Relaxed crystal structures

DyAs (Fm-3m), relaxed in r2SCAN+rVV10:
{"group": "Fm-3m", "cell": {"a": 5.782}, "sites": [["Dy", "4a", 0, 0, 0], ["As", "4b", 0.5, 0.5, 0.5]]}

DyZrSb (I4/mmm), relaxed in r2SCAN+rVV10:
{"group": "I4/mmm", "cell": {"a": 4.254, "c": 16.557}, "sites": [["Dy", "4e", 0, 0, 0.3236], ["Zr", "4c", 0, 0.5, 0], ["Sb", "4e", 0, 0, 0.1336]]}

Dy3NiAl3Si2 (P-62m), relaxed in r2SCAN+rVV10:
{"group": "P-62m", "cell": {"a": 6.791, "c": 4.169}, "sites": [["Dy", "3g", 0.5927, 0, 0.5], ["Al", "3f", 0.2326, 0, 0], ["Si", "2c", "1/3", "2/3", 0], ["Ni", "1b", 0, 0, 0.5]]}

Dy3NiAl3Ge2 (P-62m), relaxed in r2SCAN+rVV10:
{"group": "P-62m", "cell": {"a": 6.888, "c": 4.143}, "sites": [["Dy", "3g", 0.5968, 0, 0.5], ["Al", "3f", 0.2271, 0, 0], ["Ge", "2c", "1/3", "2/3", 0], ["Ni", "1b", 0, 0, 0.5]]}

DyGaSb2 (C2221), relaxed in r2SCAN+rVV10:
{"group": "C222_1", "cell": {"a": 4.25, "b": 21.903, "c": 4.31}, "sites": [["Dy", "4b", 0, 0.1374, 0.25], ["Ga", "4a", 0.1539, 0, 0], ["Sb", "4b", 0, 0.4073, 0.25], ["Sb", "4b", 0, 0.7505, 0.25]]}

DyTcB2 (Pnma), relaxed in r2SCAN+rVV10:
{"group": "Pnma", "cell": {"a": 5.922, "b": 5.268, "c": 6.414}, "sites": [["Dy", "4c", 0.013, 0.25, 0.6599], ["Tc", "4c", 0.1814, 0.25, 0.1859], ["B", "8d", 0.3701, 0.0773, 0.463]]}

DyCoZn2 (R-3m), relaxed in r2SCAN:
{"group": "R-3m", "cell": {"a": 4.668, "c": 10.79}, "sites": [["Dy", "3a", 0, 0, 0], ["Co", "3b", 0, 0, 0.5], ["Zn", "6c", 0, 0, 0.2612]]}

DyGaTe (P-3m1), relaxed in r2SCAN+rVV10:
{"group": "P-3m1", "cell": {"a": 4.236, "c": 10.928}, "sites": [["Dy", "2c", 0, 0, 0.2983], ["Ga", "2d", "1/3", "2/3", 0.509], ["Te", "2d", "1/3", "2/3", 0.1457]]}

DySb (Fm-3m), relaxed in r2SCAN+rVV10:
{"group": "Fm-3m", "cell": {"a": 6.163}, "sites": [["Dy", "4a", 0, 0, 0], ["Sb", "4b", 0.5, 0.5, 0.5]]}

DyScSb2 (R-3m), relaxed in r2SCAN:
{"group": "R-3m", "cell": {"a": 4.273, "c": 20.877}, "sites": [["Dy", "3a", 0, 0, 0], ["Sc", "3b", 0, 0, 0.5], ["Sb", "6c", 0, 0, 0.2453]]}

DyScSb2 (R-3m), relaxed in r2SCAN+rVV10:
{"group": "R-3m", "cell": {"a": 4.257, "c": 20.799}, "sites": [["Dy", "3a", 0, 0, 0], ["Sc", "3b", 0, 0, 0.5], ["Sb", "6c", 0, 0, 0.2453]]}
